Relaxed crystal structures

Mn2Co3Ga (Immm), relaxed in r2SCAN:
{"group": "Immm", "cell": {"a": 4.01, "b": 5.687, "c": 12.048}, "sites": [["Mn", "2a", 0, 0, 0], ["Mn", "2d", 0.5, 0, 0.5], ["Mn", "4j", 0.5, 0, 0.1681], ["Co", "4h", 0, 0.2559, 0.5], ["Co", "8l", 0, 0.246, 0.1641], ["Ga", "4i", 0, 0, 0.3336]]}
